Relaxed point defects in TaW2Si6 (C222)

Each is one defect in a periodic cell, named by the atoms that it adds and removes. Nearby atoms may have rearranged, and its site needn't be the most stable one. Unless it was free, the lattice is the bulk crystal's, which may come from another functional.

One Ta vacancy (Si48Ta7W16), relaxed in r2SCAN:
71
Lattice="0 8.0441 -6.5383 9.3547 0 6.5383 18.7095 -16.0881 13.0766" pbc="T T T"
W 1.176 6.028 -4.338
Si 3.461 3.364 -2.19
Si 5.888 4.674 -2.195
Si 5.799 7.382 -2.187
Ta 2.344 -0.005 0.005
Ta 7.011 0.005 0.005
Si 4.664 1.311 -0.006
Si 7.018 2.722 -0.005
Si 7.018 5.322 0.005
W 5.851 -2.012 2.184
W 10.486 -2.012 2.193
Si 3.556 -0.662 2.187
Si 8.221 -0.654 2.187
Si 5.799 0.662 2.187
Si 10.479 0.663 2.183
W 8.179 2.016 2.2
Si 10.573 3.388 2.202
Si 8.136 -4.656 4.336
Si 12.822 -4.674 4.343
Si 10.573 -3.388 4.336
Si 15.249 -3.364 4.348
W 8.179 -2.016 4.338
W 12.867 -2.014 4.348
W 10.486 2.012 4.345
W 15.197 2.014 4.348
Si 10.479 -0.663 4.355
Si 15.158 -0.653 4.355
Si 8.221 0.654 4.351
Si 12.906 0.653 4.355
Si 9.355 -6.761 6.538
Si 14.045 -6.733 6.545
Si 11.692 -5.322 6.543
Ta 9.355 -4.022 6.538
Ta 14.04 -4.022 6.538
Si 16.425 -2.777 6.514
Si 11.692 -2.722 6.534
Si 9.355 -1.283 6.538
Si 14.045 -1.311 6.532
Si 16.425 -5.267 6.563
Si 19.804 -4.667 8.61
Si 17.615 -3.377 8.61
W 15.197 -10.058 8.729
Si 12.906 -8.697 8.721
Si 17.585 -8.707 8.721
Si 15.158 -7.392 8.721
Si 19.844 -7.39 8.725
W 12.867 -6.03 8.729
W 17.578 -6.032 8.731
Si 15.249 -4.681 8.728
Si 12.822 -3.37 8.733
W 17.578 -10.057 10.884
W 22.214 -10.056 10.893
Si 19.844 -8.699 10.889
Si 17.585 -7.381 10.894
Si 22.266 -7.382 10.889
W 19.885 -6.028 10.877
W 24.56 -6.032 10.893
Si 17.615 -12.711 11.005
Si 19.804 -11.421 11.005
Si 18.709 -14.751 13.077
Si 20.994 -13.311 13.052
Ta 23.379 -12.066 13.077
Si 20.994 -10.821 13.101
Si 18.709 -9.381 13.077
Si 23.374 -9.355 13.083
Ta 21.053 -8.039 13.071
Ta 25.721 -8.049 13.071
W 22.214 -14.076 15.261
Si 24.597 -12.718 15.271
Si 22.17 -11.408 15.266
Si 26.846 -11.432 15.279

One W vacancy (Si48Ta8W15), relaxed in r2SCAN:
71
Lattice="0 8.0441 -6.5383 9.3547 0 6.5383 18.7095 -16.0881 13.0766" pbc="T T T"
W 1.18 6.043 -4.346
Si 3.464 3.358 -2.186
Si 5.9 4.668 -2.19
Si 5.793 7.398 -2.19
Ta 2.34 -0.006 0.014
Si 4.674 1.301 0.004
Si 7.013 2.731 -0.006
Ta 4.674 4.02 -0.001
Ta 9.34 4.021 0.018
Si 7.005 5.321 -0.012
Si 9.357 6.757 0.004
W 5.847 -2.011 2.176
W 10.514 -2.021 2.192
Si 3.551 -0.659 2.195
Si 8.231 -0.645 2.177
Si 5.812 0.647 2.182
Si 10.462 0.659 2.182
W 8.189 2.011 2.165
Si 10.587 3.363 2.182
Si 12.748 -4.693 4.324
Si 15.228 -3.379 4.344
W 8.171 -1.989 4.344
Si 15.175 -0.643 4.344
W 15.186 2.011 4.348
Si 8.189 -4.693 4.357
Si 10.582 -3.444 4.367
W 12.86 -2.009 4.355
Si 10.482 -0.673 4.357
Si 8.229 0.664 4.352
Si 12.9 0.66 4.35
W 10.524 2.011 4.359
Ta 16.374 -8.042 6.537
Si 14.035 -6.753 6.533
Si 9.423 -6.652 6.454
Si 11.626 -5.414 6.454
Si 16.374 -5.323 6.542
Ta 14.021 -4.035 6.524
Si 11.682 -2.728 6.546
Si 16.369 -2.725 6.535
Si 14.034 -1.297 6.535
Ta 16.382 0.013 6.524
Ta 11.709 -8.043 6.556
Si 18.727 -6.761 6.556
Ta 18.709 -4.016 6.552
W 15.201 -10.055 8.734
Si 12.901 -8.707 8.722
Si 17.581 -8.693 8.72
Si 15.155 -7.39 8.721
W 12.859 -6.033 8.704
W 17.555 -6.006 8.724
Si 15.236 -4.669 8.721
Si 12.817 -3.377 8.715
Si 17.497 -3.363 8.733
Si 19.885 -7.297 8.824
Si 19.873 -4.769 8.824
Si 17.502 -12.726 10.888
Si 19.921 -11.393 10.895
W 17.542 -10.057 10.894
W 22.232 -10.077 10.882
Si 19.821 -8.622 10.906
Si 17.655 -7.373 10.863
Si 22.214 -7.373 10.895
W 24.572 -6.033 10.886
Si 21.031 -13.349 13.095
Si 21.046 -10.779 13.081
Si 18.721 -9.338 13.085
Si 23.398 -9.343 13.065
W 22.203 -14.104 15.263
Si 24.603 -12.72 15.259
Si 22.176 -11.417 15.258
Si 26.857 -11.403 15.26

One Si vacancy (Si47Ta8W16), relaxed in r2SCAN:
71
Lattice="0 8.0441 -6.5383 9.3547 0 6.5383 18.7095 -16.0881 13.0766" pbc="T T T"
W 1.177 5.969 -4.364
Si 3.449 3.367 -2.18
Si 5.888 4.681 -2.186
Si 5.794 7.394 -2.182
Si 4.679 1.282 0.001
Si 9.348 1.277 0.002
Si 7.016 2.73 0.006
Si 7.017 5.318 0.007
Si 9.376 6.786 0.038
W 5.841 -2.009 2.188
W 10.51 -2.014 2.182
Si 8.224 -0.655 2.19
Si 3.402 -0.583 2.209
Si 5.797 0.642 2.187
Si 10.474 0.645 2.187
W 8.182 2.007 2.188
Si 10.57 3.366 2.195
Si 10.567 -3.388 4.316
Si 15.245 -3.364 4.349
W 12.876 -2.004 4.349
Si 12.908 0.652 4.35
W 10.514 2.013 4.349
Si 8.142 -4.675 4.361
Si 12.814 -4.674 4.355
W 8.185 -2.006 4.373
Si 10.47 -0.659 4.357
Si 15.165 -0.66 4.352
Si 8.252 0.673 4.4
W 15.194 2.012 4.363
Si 14.024 -6.756 6.537
Si 11.692 -5.303 6.549
Si 16.381 -5.312 6.531
Ta 9.357 -4.017 6.537
Ta 14.036 -4.019 6.536
Ta 18.709 -4.016 6.544
Si 11.696 -2.733 6.515
Si 16.374 -2.723 6.539
Ta 11.697 -0.009 6.503
Ta 16.378 0.001 6.527
Ta 16.364 -8.054 6.553
Si 14.021 -1.281 6.566
Si 18.78 -6.786 6.687
W 15.193 -10.056 8.713
Si 12.902 -8.701 8.718
Si 17.731 -8.621 8.722
Si 15.164 -7.392 8.73
W 12.866 -6.034 8.726
W 17.482 -5.993 8.719
Si 19.907 -4.896 8.699
Si 15.25 -4.68 8.721
Si 12.829 -3.354 8.722
Si 17.504 -3.354 8.733
Si 19.844 -8.597 10.717
Si 17.503 -12.72 10.891
Si 19.92 -11.389 10.902
W 17.521 -10.055 10.879
W 22.223 -10.057 10.893
Si 17.624 -7.382 10.857
Si 22.219 -7.367 10.875
W 24.565 -6.038 10.909
W 19.881 -6.014 10.966
Si 18.731 -9.325 13.024
Si 21.031 -13.409 13.092
Ta 23.383 -12.061 13.074
Si 21.041 -10.781 13.075
Si 23.381 -9.332 13.074
Ta 21.041 -8.051 13.07
W 22.283 -14.044 15.26
Si 24.58 -12.735 15.267
Si 22.139 -11.421 15.261
Si 26.848 -11.399 15.257
